Relaxed structures from a DFT study of an O vacancy in amorphous InGaZnO4 of low density (5.24 g/cm³)

They can include metastable forms and reference structures, such as a clean host or a free molecule. Learned potentials proposed many of the starting structures, and made any amorphous part.

A periodic cell (Ga24In24O95Zn24, charge +2), relaxed in r2SCAN:
167
Lattice="13.4327 0 0 0 13.4327 0 0 0 13.4327" pbc="T T T"
O 7.573 10.403 0.011
O 5.323 11.985 0.01
O 2.908 0.324 0.204
O 1.814 2.936 0.405
Zn 5.335 10.082 0.49
Zn 7.203 12.545 0.538
Ga 3.453 2.058 0.639
Zn 7.33 3.708 0.552
O 3.975 5.784 0.58
O 12.731 10.06 0.737
In 5.841 6.731 0.777
In 1.562 9.965 0.816
O 13.012 4.897 0.874
O 9.861 8.31 0.881
In 9.604 6.261 0.975
Ga 8.429 9.362 1.245
O 3.464 10.606 1.455
In 4.105 12.757 1.54
Ga 0.898 3.873 1.679
O 8.116 5.164 1.724
O 7.269 7.965 1.714
In 13.319 6.839 1.756
Zn 3.018 6.648 1.956
O 1.618 8.021 2.073
O 4.256 1.411 2.152
O 6.972 2.823 2.241
O 6.51 13.127 2.221
Zn 11.614 4.075 2.459
O 11.195 6.012 2.457
O 13.116 2.882 2.625
Ga 12.541 10.177 2.59
O 1.634 5.271 2.664
O 5.721 10.201 2.692
O 8.534 10.463 2.693
Ga 5.981 1.461 2.797
O 4.75 7.316 2.797
O 0.905 10.649 2.897
O 12.399 8.326 3.067
Ga 6.222 8.438 3.132
O 10.096 3.247 3.183
Ga 3.951 10.492 3.271
In 8.136 4.044 3.505
O 3.517 12.307 3.519
O 11.349 11.07 3.595
In 7.055 11.652 3.614
Ga 11.046 7.26 3.832
Zn 1.455 8.911 3.785
O 0.076 0.115 4.034
Zn 1.473 12.212 4.028
Ga 0.049 1.95 4.184
O 9.39 7.946 4.174
In 9.695 10.065 4.423
Zn 2.032 4.586 4.463
O 3.405 9.281 4.476
O 5.853 1.173 4.59
O 1.667 2.691 4.632
Zn 11.905 12.637 4.636
Ga 10.284 2.2 4.678
O 7.157 5.306 4.815
O 6.391 8.212 4.917
O 10.32 0.356 4.972
O 8.5 2.646 5.14
In 4.42 7.438 5.06
Zn 4.395 13.194 5.075
O 3.956 5.384 5.186
O 8.39 11.498 5.248
O 12.035 2.548 5.286
Zn 7.92 7.02 5.276
O 5.703 11.768 5.255
O 11.61 6.741 5.505
O 0.986 8.834 5.575
Ga 7.051 1.798 5.84
O 2.102 11.698 5.798
Zn 5.758 4.804 5.98
O 1.24 5.478 6.006
In 0.094 7.139 6.122
O 10.453 9.557 6.304
Zn 2.005 1.904 6.352
O 12.303 11.87 6.442
Ga 7.054 11.938 6.481
Ga 9.579 0.2 6.643
O 3.646 0.657 6.563
In 2.669 9.819 6.577
O 7.707 0.315 6.736
Zn 10.352 7.684 6.651
O 5.974 2.953 6.867
O 3.644 7.962 6.962
O 0.494 0.978 7.054
In 3.032 5.236 7.117
O 8.664 7.003 7.061
In 0.714 12.314 7.19
Ga 11.067 10.894 7.344
In 12.314 2.214 7.362
O 3.015 3.218 7.397
O 10.141 1.821 7.453
Ga 4.438 2.095 7.492
O 5.204 5.538 7.833
O 9.976 12.294 7.842
O 12.939 7.548 8.134
O 1.097 10.163 8.069
O 3.876 11.003 8.228
O 6.99 11.385 8.165
Zn 3.531 12.946 8.277
O 12.97 3.886 8.482
Zn 6.331 4.165 8.777
O 2.256 6.138 8.795
In 7.769 7.375 8.848
In 4.278 7.359 8.932
Ga 13.211 9.208 8.901
O 11.498 9.955 8.911
O 4.319 1.14 9.041
Ga 9.197 2.26 9
O 6.071 8.414 9.009
Zn 5.605 10.319 9.049
In 0.094 5.807 9.093
Zn 8.476 12.119 9.092
O 1.647 12.644 9.051
O 7.472 2.612 9.424
O 12.204 1.512 9.458
O 7.83 5.485 9.819
In 2.379 10.655 9.8
Zn 0.332 0.38 9.901
O 9.128 0.503 9.891
O 9.545 7.741 9.943
O 10.18 3.457 9.991
Zn 10.949 0.048 10.079
Ga 12.035 3.356 10.053
O 3.585 8.99 10.217
O 11.815 5.46 10.288
Ga 10.255 9.4 10.25
O 8.946 10.692 10.366
O 5.367 3.929 10.496
In 9.79 5.612 10.546
Zn 2.47 5.395 10.573
O 0.478 9.535 10.613
O 12.411 12.538 10.681
In 4.333 2.141 10.825
O 6.142 11.045 10.866
O 0.78 6.161 11.126
O 4.026 6.508 11.064
O 2.655 3.584 11.156
Zn 7.234 4.224 11.23
O 3.307 12.05 11.191
In 7.632 1.176 11.305
O 5.634 0.593 11.4
O 1.421 1.03 11.406
Ga 5.069 12.314 11.61
O 13.006 3.417 11.671
Ga 7.79 11.065 11.723
Zn 0.777 7.963 11.813
O 11.194 9.662 11.778
Ga 3.807 8.199 11.892
In 12.778 10.959 11.897
Ga 1.237 2.76 12.009
Ga 2.068 12.958 12.243
In 4.531 4.776 12.301
In 12.488 5.443 12.322
O 7.946 2.87 12.386
O 8.103 12.818 12.352
O 10.342 5.647 12.593
O 2.264 8.631 12.789
O 1.071 11.569 12.843
O 4.617 2.757 12.909
O 6.532 5.259 12.891
O 5.204 8.423 13.057
O 12.847 7.39 13.196
Zn 11.462 8.723 13.414

A periodic cell (Ga24In24O95Zn24, charge +2), relaxed in HSE06:
167
Lattice="13.4327 0 0 0 13.4327 0 0 0 13.4327" pbc="T T T"
O 7.572 10.41 0.006
O 5.314 12.008 0.016
O 2.882 0.309 0.228
O 1.806 2.918 0.412
O 3.931 5.854 0.506
Zn 5.308 10.103 0.487
Zn 7.212 12.536 0.541
Ga 3.439 2.039 0.641
Zn 7.367 3.708 0.575
In 5.783 6.781 0.723
O 12.724 10.06 0.736
O 9.823 8.285 0.839
In 1.554 9.966 0.813
O 13.113 4.978 0.852
In 9.636 6.241 0.953
Ga 8.399 9.334 1.23
O 3.449 10.61 1.459
In 4.09 12.752 1.543
Ga 0.924 3.9 1.682
O 8.218 5.109 1.734
In 13.278 6.912 1.688
O 7.229 7.947 1.692
Zn 3.004 6.595 1.985
O 4.284 1.39 2.13
O 1.591 7.997 2.063
O 6.548 13.116 2.236
O 6.974 2.823 2.262
O 11.223 6.014 2.442
Zn 11.617 4.089 2.531
O 13.127 2.925 2.631
Ga 12.53 10.191 2.578
O 1.748 5.194 2.694
O 5.706 10.181 2.693
O 8.519 10.414 2.688
Ga 6 1.444 2.794
O 4.725 7.299 2.792
O 0.895 10.64 2.888
O 12.373 8.34 3.041
Ga 6.192 8.41 3.119
O 10.104 3.238 3.22
Ga 3.946 10.49 3.273
In 8.149 4.027 3.519
O 3.518 12.302 3.517
O 11.334 11.074 3.578
In 7.056 11.619 3.601
Ga 11.061 7.251 3.828
Zn 1.443 8.907 3.773
O 0.064 0.117 4.015
Zn 1.465 12.211 4.021
Ga 0.045 1.949 4.172
O 9.414 7.931 4.198
In 9.697 10.054 4.406
Zn 2.061 4.539 4.49
O 3.396 9.275 4.468
O 5.852 1.185 4.587
O 1.665 2.649 4.643
Zn 11.896 12.636 4.634
Ga 10.286 2.192 4.706
O 7.186 5.277 4.834
O 6.373 8.18 4.897
O 10.321 0.357 4.993
In 4.406 7.447 5.074
Zn 4.418 13.199 5.068
O 8.504 2.635 5.156
O 3.979 5.401 5.221
O 8.385 11.468 5.219
O 5.721 11.771 5.239
O 12.043 2.536 5.298
Zn 7.908 7.008 5.29
O 11.628 6.737 5.497
O 1.003 8.772 5.567
Ga 7.052 1.79 5.84
O 2.07 11.671 5.794
Zn 5.765 4.788 5.985
O 1.263 5.46 6.018
In 0.105 7.099 6.133
O 10.46 9.563 6.28
Zn 2.002 1.874 6.363
O 12.309 11.864 6.443
Ga 7.075 11.927 6.461
O 3.654 0.636 6.57
Zn 10.336 7.689 6.611
In 2.641 9.804 6.571
Ga 9.585 0.213 6.661
O 7.716 0.304 6.719
O 5.973 2.932 6.869
O 3.661 7.991 6.97
O 0.483 0.967 7.081
In 3.046 5.216 7.132
O 8.651 7.035 7.08
In 0.71 12.307 7.19
Ga 11.063 10.892 7.328
In 12.325 2.223 7.372
O 3.025 3.206 7.373
O 10.153 1.825 7.47
Ga 4.438 2.081 7.486
O 9.966 12.282 7.822
O 5.201 5.532 7.851
O 12.977 7.54 8.136
O 1.099 10.158 8.064
O 7.002 11.386 8.144
O 3.874 11.007 8.242
Zn 3.524 12.949 8.294
O 12.965 3.9 8.479
Zn 6.334 4.173 8.8
O 2.262 6.118 8.791
In 4.282 7.365 8.93
In 7.781 7.386 8.875
Ga 13.211 9.209 8.89
O 11.495 9.946 8.892
O 4.297 1.161 9.049
Ga 9.208 2.279 9.013
O 6.076 8.405 9.021
Zn 5.622 10.325 9.034
O 1.631 12.628 9.049
In 0.108 5.807 9.099
Zn 8.486 12.117 9.085
O 7.484 2.627 9.428
O 12.21 1.535 9.468
In 2.385 10.654 9.787
Zn 0.335 0.386 9.911
O 9.13 0.523 9.903
O 7.855 5.51 9.859
O 10.192 3.478 9.99
O 9.549 7.757 9.961
Zn 10.954 0.108 10.141
Ga 12.043 3.373 10.054
O 3.539 8.965 10.207
Ga 10.253 9.422 10.244
O 11.829 5.47 10.284
O 8.927 10.691 10.364
O 5.378 3.932 10.523
In 9.816 5.629 10.546
Zn 2.477 5.405 10.581
O 0.461 9.559 10.6
O 12.405 12.576 10.727
In 4.337 2.155 10.824
O 6.133 11.068 10.864
O 0.782 6.176 11.116
O 4.037 6.505 11.06
O 2.654 3.585 11.157
O 3.297 12.051 11.201
In 7.626 1.186 11.306
Zn 7.236 4.245 11.26
O 5.633 0.604 11.383
O 1.419 1.029 11.422
Ga 5.061 12.33 11.612
O 13.019 3.431 11.669
Ga 7.777 11.075 11.72
Zn 0.755 7.985 11.795
O 11.178 9.726 11.768
Ga 3.774 8.189 11.882
In 12.782 10.979 11.89
Ga 1.243 2.76 12.016
In 4.53 4.765 12.311
In 12.508 5.449 12.311
O 8.09 12.827 12.343
Ga 2.058 12.954 12.255
O 7.941 2.866 12.391
O 10.367 5.625 12.583
O 2.24 8.646 12.781
O 4.582 2.751 12.904
O 6.513 5.257 12.939
O 1.059 11.568 12.855
O 5.183 8.462 13.019
O 12.79 7.421 13.143
Zn 11.418 8.769 13.388

A periodic cell (Ga24In24O95Zn24, charge +2), relaxed in r2SCAN:
167
Lattice="13.4327 0 0 0 13.4327 0 0 0 13.4327" pbc="T T T"
O 3.894 6.237 0.232
O 1.699 2.772 0.4
Zn 7.253 12.588 0.48
Ga 3.416 2.054 0.624
Zn 7.394 3.802 0.617
In 5.82 6.961 0.659
O 13.418 5.259 0.841
In 1.522 9.981 0.784
In 9.689 6.346 1.032
O 9.996 8.4 0.968
O 12.869 9.621 1.009
Ga 8.532 9.424 1.307
In 4.227 12.643 1.421
O 3.301 10.715 1.459
Ga 1.008 3.99 1.644
In 13.098 7.282 1.577
O 7.228 8.143 1.641
O 8.295 5.144 1.797
Zn 3.008 6.561 1.894
O 4.174 1.378 2.131
O 1.601 7.882 2.137
O 6.942 2.831 2.241
O 6.437 13.166 2.168
O 11.293 6.104 2.499
O 2.404 4.761 2.55
O 4.748 7.322 2.725
O 8.447 10.591 2.713
Ga 5.894 1.494 2.775
O 13.223 3.173 2.796
Ga 12.559 10.134 2.768
O 5.62 10.349 2.823
Zn 11.656 4.242 2.888
Ga 6.118 8.598 3.042
O 0.896 10.642 3.057
Ga 3.822 10.534 3.24
O 12.423 8.336 3.402
O 3.486 12.375 3.496
O 10.141 3.434 3.584
In 8.093 4.022 3.56
O 11.291 11.115 3.577
In 6.951 11.751 3.652
Zn 1.459 8.829 3.808
Ga 10.963 7.292 3.945
O 9.286 8.009 3.955
O 0.126 0.216 4.122
Zn 1.493 12.245 4.056
Zn 2.732 4.045 4.246
Ga 0.072 2.053 4.261
In 9.627 10.099 4.389
O 3.39 9.263 4.458
Zn 11.906 12.716 4.535
O 5.685 1.224 4.581
O 6.897 5.304 4.654
O 10.257 0.341 4.783
O 6.356 8.251 4.814
Ga 10.198 2.204 4.96
O 1.672 2.647 4.964
Zn 7.856 6.999 4.996
In 4.442 7.384 4.971
O 8.32 2.588 5.148
Zn 4.257 13.227 5.098
O 3.864 5.296 5.316
O 8.409 11.663 5.31
O 5.649 11.852 5.319
O 12.068 2.491 5.427
O 1.089 8.64 5.628
O 11.31 6.756 5.66
O 2.122 11.666 5.84
Ga 6.893 1.748 5.863
Zn 5.883 4.862 6.165
In 13.179 7.316 6.207
O 10.422 9.498 6.223
O 12.363 11.831 6.304
Ga 9.374 13.306 6.329
In 2.715 9.732 6.564
Ga 6.96 11.904 6.558
O 3.527 0.661 6.666
Zn 1.796 1.852 6.727
O 7.57 0.284 6.785
O 0.561 5.511 6.771
O 8.465 6.694 6.764
O 3.7 7.84 6.898
O 5.902 2.895 6.992
In 2.589 5.226 6.977
Zn 10.056 7.711 6.966
O 10.026 1.64 7.1
Ga 11.078 10.879 7.17
In 0.704 12.145 7.24
In 12.123 2.226 7.497
O 2.921 3.264 7.525
Ga 4.322 2.11 7.584
O 0.334 0.917 7.67
O 9.961 12.238 7.713
O 5.803 5.588 7.969
O 1.109 10.06 8.082
O 7.008 11.099 8.119
O 3.889 10.918 8.195
O 12.732 7.609 8.294
Zn 3.568 12.878 8.306
In 7.479 7.005 8.515
O 13.14 3.61 8.747
Ga 9.247 1.87 8.778
Zn 6.491 3.965 8.817
O 2.396 6.092 8.803
In 0.036 5.727 8.896
In 4.218 7.259 8.938
O 9.458 8.02 8.911
O 11.542 10.182 8.852
Ga 13.154 9.244 8.961
Zn 5.536 10.139 8.999
O 4.284 1.132 9.138
O 6.004 8.289 9.081
O 1.721 12.503 9.056
O 10.986 2.147 9.467
O 7.901 2.816 9.485
Zn 7.754 11.982 9.603
Zn 10.542 12.705 9.562
Zn 0.438 0.432 9.654
O 8.823 0.277 9.777
In 2.419 10.59 9.812
Ga 10.099 9.453 9.851
Ga 11.974 3.483 10.194
O 11.575 5.306 10.185
O 8.129 5.83 10.165
O 3.478 8.892 10.239
O 12.31 12.783 10.202
O 9.353 11.078 10.417
O 5.589 3.894 10.563
Zn 2.373 5.322 10.578
In 9.959 6.566 10.723
O 0.309 9.685 10.676
O 6.229 11.153 10.719
In 4.469 2.171 10.914
O 0.644 6.171 10.944
O 3.974 6.422 11
O 3.39 12.08 11.131
O 2.64 3.511 11.156
Zn 7.505 4.448 11.304
O 10.61 8.475 11.292
O 5.879 0.66 11.402
O 1.23 0.962 11.356
In 7.88 1.302 11.41
Ga 5.155 12.423 11.544
In 12.748 11.372 11.632
Zn 0.687 7.998 11.728
O 12.947 3.417 11.779
Ga 3.734 8.069 11.94
Ga 1.203 2.701 11.995
Ga 2.108 12.962 12.159
In 4.627 4.841 12.278
In 12.506 5.48 12.345
Ga 9.347 11.45 12.271
O 8.088 3.016 12.441
Zn 6.279 10.097 12.449
O 10.389 5.683 12.649
O 8.558 13.086 12.634
O 5.345 8.509 12.722
O 2.177 8.619 12.75
O 11.051 10.989 12.707
O 0.992 11.658 12.791
O 4.607 2.858 12.968
O 6.559 5.334 13.005
O 12.663 7.502 12.965
Zn 11.329 9.006 13.078
O 8.077 10.465 13.257
O 5.527 11.889 13.301
O 3.177 0.316 13.395

A periodic cell (Ga24In24O95Zn24, charge +2), relaxed in HSE06:
167
Lattice="13.4327 0 0 0 13.4327 0 0 0 13.4327" pbc="T T T"
O 3.93 6.207 0.253
O 1.707 2.772 0.389
Zn 7.252 12.556 0.5
Ga 3.423 2.052 0.605
Zn 7.431 3.805 0.609
In 5.822 6.969 0.633
O 13.411 5.248 0.845
In 1.53 9.977 0.781
O 9.959 8.373 0.947
In 9.721 6.323 1.024
O 12.885 9.636 0.988
Ga 8.507 9.398 1.31
In 4.217 12.648 1.42
O 3.287 10.733 1.474
Ga 1.006 3.976 1.637
In 13.116 7.272 1.575
O 7.189 8.136 1.651
O 8.344 5.123 1.791
Zn 3.016 6.546 1.902
O 4.209 1.375 2.096
O 1.596 7.869 2.14
O 6.97 2.816 2.229
O 6.445 13.147 2.185
O 2.392 4.746 2.547
O 11.301 6.102 2.503
Ga 12.557 10.139 2.738
O 8.446 10.576 2.703
Ga 5.918 1.484 2.76
O 13.223 3.16 2.786
O 4.711 7.315 2.762
O 5.61 10.333 2.843
Zn 11.653 4.23 2.854
Ga 6.078 8.576 3.053
O 0.885 10.644 3.054
Ga 3.818 10.55 3.249
O 12.418 8.342 3.36
O 10.145 3.394 3.535
In 8.111 4.003 3.542
O 3.487 12.389 3.496
O 11.291 11.108 3.562
In 6.956 11.723 3.649
Zn 1.443 8.84 3.805
Ga 10.977 7.302 3.94
O 9.303 8.017 3.965
Zn 1.487 12.251 4.05
O 0.115 0.224 4.114
Zn 2.728 4.057 4.248
Ga 0.065 2.057 4.26
In 9.632 10.103 4.377
O 3.37 9.286 4.463
Zn 11.903 12.707 4.53
O 5.702 1.257 4.568
O 6.94 5.274 4.648
O 10.265 0.342 4.812
O 6.329 8.22 4.817
Ga 10.213 2.202 4.929
O 1.654 2.661 4.97
Zn 7.85 6.996 4.997
In 4.404 7.412 4.996
Zn 4.293 13.253 5.078
O 8.351 2.593 5.152
O 3.835 5.323 5.34
O 8.408 11.644 5.286
O 5.67 11.873 5.31
O 12.06 2.498 5.433
O 1.099 8.595 5.627
O 11.33 6.785 5.656
O 2.083 11.657 5.843
Ga 6.916 1.758 5.851
Zn 5.901 4.87 6.152
In 13.187 7.305 6.237
O 10.407 9.518 6.216
O 12.348 11.839 6.321
Ga 9.398 13.348 6.37
Ga 6.99 11.908 6.537
In 2.683 9.741 6.56
O 3.533 0.657 6.654
Zn 1.796 1.841 6.723
O 7.585 0.287 6.762
O 0.568 5.515 6.811
O 8.449 6.724 6.773
O 3.71 7.901 6.914
O 5.908 2.883 6.983
In 2.58 5.19 6.999
Zn 10.04 7.732 6.957
O 10.034 1.644 7.146
Ga 11.063 10.884 7.174
In 0.687 12.15 7.241
In 12.118 2.237 7.501
O 2.929 3.243 7.518
Ga 4.333 2.098 7.568
O 0.315 0.924 7.673
O 9.957 12.243 7.728
O 5.83 5.59 7.954
O 1.097 10.07 8.089
O 7.005 11.125 8.107
O 3.88 10.926 8.196
O 12.76 7.615 8.312
Zn 3.561 12.888 8.301
In 7.478 7.006 8.528
O 13.111 3.629 8.739
Ga 9.262 1.886 8.823
Zn 6.495 3.963 8.797
O 2.437 6.083 8.8
O 11.527 10.171 8.847
In 0.026 5.733 8.914
In 4.205 7.283 8.936
O 9.447 8.028 8.918
Ga 13.147 9.258 8.974
Zn 5.546 10.144 8.964
O 1.711 12.505 9.041
O 4.296 1.142 9.13
O 5.994 8.285 9.075
O 10.997 2.152 9.495
O 7.917 2.845 9.493
Zn 7.751 11.977 9.608
Zn 10.532 12.697 9.585
Zn 0.416 0.41 9.665
O 8.817 0.289 9.805
In 2.426 10.605 9.792
Ga 10.093 9.448 9.858
Ga 11.974 3.496 10.201
O 11.577 5.316 10.191
O 8.142 5.845 10.175
O 3.441 8.891 10.235
O 12.299 12.76 10.234
O 9.343 11.069 10.433
O 5.593 3.903 10.554
Zn 2.386 5.317 10.58
In 9.964 6.564 10.729
O 0.29 9.694 10.687
O 6.213 11.168 10.716
In 4.473 2.191 10.891
O 0.649 6.168 10.94
O 3.972 6.427 11.015
O 2.625 3.487 11.12
O 3.378 12.088 11.13
Zn 7.526 4.42 11.276
O 10.603 8.464 11.291
O 5.87 0.67 11.395
O 1.209 0.95 11.367
In 7.875 1.274 11.445
Ga 5.143 12.436 11.544
Zn 0.685 8.004 11.732
In 12.747 11.37 11.666
O 12.956 3.427 11.775
Ga 3.728 8.081 11.927
Ga 1.204 2.692 11.986
Ga 2.099 12.962 12.167
In 4.666 4.854 12.273
In 12.52 5.479 12.348
Ga 9.342 11.435 12.287
O 8.101 2.996 12.432
Zn 6.271 10.106 12.434
O 10.415 5.679 12.646
O 5.336 8.514 12.71
O 11.044 10.975 12.709
O 8.557 13.069 12.656
O 2.181 8.611 12.76
O 0.992 11.658 12.801
O 4.583 2.871 12.934
O 6.58 5.341 13.006
O 12.67 7.492 12.978
Zn 11.317 8.987 13.084
O 8.065 10.453 13.264
O 5.514 11.903 13.299
O 3.165 0.311 13.403

A periodic cell (Ga24In24O95Zn24, charge +2), relaxed in r2SCAN:
167
Lattice="13.4327 0 0 0 13.4327 0 0 0 13.4327" pbc="T T T"
O 3.025 0.188 0.044
O 3.817 6.276 0.178
O 1.787 2.791 0.388
Zn 7.334 12.339 0.486
Ga 3.455 1.925 0.563
Zn 7.33 3.828 0.57
In 5.795 6.946 0.615
In 1.477 10.062 0.742
O 13.259 5.06 0.886
In 9.663 6.323 0.993
O 10.014 8.35 0.992
O 12.786 9.973 0.954
Ga 8.562 9.416 1.278
O 3.304 10.661 1.444
In 4.259 12.571 1.395
O 7.281 8.097 1.594
Ga 1.047 3.911 1.66
O 8.237 5.171 1.746
In 13.196 7.055 1.656
Zn 3.036 6.595 1.907
O 4.339 1.266 2.014
O 1.597 7.935 2.074
O 6.561 13.048 2.144
O 7.051 2.814 2.197
O 11.268 6.039 2.459
Ga 6.063 1.401 2.644
Zn 11.723 4.149 2.621
O 2.189 4.948 2.618
O 13.261 3.029 2.746
O 4.79 7.305 2.659
O 8.534 10.493 2.742
Ga 12.57 10.184 2.775
O 5.652 10.252 2.823
Ga 6.197 8.504 3.034
O 0.916 10.653 3.041
O 12.426 8.327 3.228
Ga 3.857 10.492 3.208
O 10.214 3.265 3.282
In 8.208 4.031 3.496
O 3.487 12.333 3.487
In 6.992 11.637 3.657
Zn 1.45 8.851 3.772
O 11.353 11.075 3.757
Ga 11.051 7.248 3.882
Zn 1.503 12.234 4.092
O 0.073 0.13 4.171
Ga 0.113 1.963 4.239
O 9.405 7.961 4.173
O 5.896 1.206 4.451
Zn 2.208 4.416 4.451
O 3.369 9.264 4.451
In 9.663 10.063 4.503
Ga 10.313 2.18 4.753
O 7.231 5.3 4.805
O 6.396 8.17 4.819
Zn 11.893 12.663 4.753
O 1.726 2.553 4.855
Zn 4.409 13.322 4.905
O 10.278 0.347 5.049
In 4.432 7.451 5.013
O 8.537 2.676 5.154
O 3.995 5.387 5.188
Zn 7.943 7.036 5.257
O 8.302 11.432 5.33
O 5.652 11.87 5.292
O 12.093 2.446 5.401
O 11.591 6.646 5.53
O 0.967 8.759 5.58
Ga 7.03 1.847 5.741
Zn 5.779 4.816 5.899
O 1.262 5.374 5.898
O 1.947 11.72 5.929
In 0.112 7.027 6.059
O 10.499 9.556 6.381
In 2.628 9.806 6.532
Ga 6.998 12.049 6.502
O 3.8 0.624 6.57
Zn 2.043 1.747 6.555
Ga 9.513 0.194 6.716
O 7.659 0.405 6.697
O 5.928 2.989 6.728
Zn 10.448 7.663 6.745
O 12.122 12.108 6.695
O 3.644 7.976 6.923
In 3.013 5.189 7.092
O 8.696 7.052 7.052
Ga 10.893 10.968 7.439
In 0.606 12.142 7.424
O 10.141 1.78 7.542
Ga 4.499 2.112 7.503
In 12.299 2.115 7.455
O 3.027 3.18 7.521
O 0.647 0.889 7.64
O 5.16 5.591 7.791
O 9.588 12.188 7.855
O 12.771 7.492 8.048
O 1.085 10.061 8.068
Zn 4.334 12.795 8.093
O 3.72 11.001 8.226
O 6.471 11.829 8.215
O 12.931 3.806 8.537
Zn 6.26 4.316 8.727
O 2.115 6.122 8.694
In 7.789 7.421 8.828
Ga 13.139 9.119 8.823
In 4.276 7.39 8.875
O 6.08 8.459 8.884
O 4.454 1.099 9.034
Ga 9.066 2.344 8.982
O 11.515 10.081 9
In 0.018 5.786 9.074
Zn 5.452 10.275 9.106
Zn 8.092 12.158 9.249
O 7.395 2.884 9.266
O 12.144 1.481 9.609
Zn 0.535 0.709 9.659
O 0.593 12.161 9.681
O 8.905 0.618 9.902
O 7.809 5.632 9.932
O 9.581 7.792 9.913
In 2.3 10.624 9.854
O 10.112 3.439 10.053
Ga 11.964 3.381 10.119
O 3.586 9.022 10.181
Ga 10.166 9.469 10.22
Zn 10.78 0.361 10.297
O 11.774 5.435 10.296
O 8.951 10.848 10.383
O 5.319 3.999 10.484
Zn 2.439 5.4 10.471
In 9.759 5.628 10.612
O 0.304 9.414 10.565
In 4.436 2.148 10.81
O 6.094 11.053 10.766
O 3.993 6.527 10.888
O 3.305 12.161 11.016
O 2.652 3.616 11.134
O 0.756 6.159 11.094
Zn 7.169 4.237 11.177
O 1.428 1.073 11.314
In 12.755 11.217 11.291
O 5.755 0.614 11.448
Ga 5.084 12.344 11.55
In 7.749 1.167 11.59
O 11.146 12.499 11.571
O 12.989 3.426 11.711
Zn 0.774 7.957 11.807
O 10.953 9.96 11.846
Ga 3.79 8.159 11.876
Ga 1.248 2.786 11.995
Ga 9.531 11.53 12.036
Ga 2.022 12.94 12.122
In 4.454 4.824 12.275
In 12.517 5.456 12.341
O 7.958 2.997 12.385
Zn 6.425 10.053 12.381
O 10.374 5.638 12.625
O 0.915 11.578 12.613
O 5.426 8.485 12.663
O 2.249 8.749 12.696
O 8.581 13.028 12.663
O 4.571 2.796 12.885
O 6.435 5.284 12.955
O 12.734 7.47 13.085
O 8.226 10.5 13.241
O 5.524 11.832 13.299
Zn 11.497 8.947 13.363
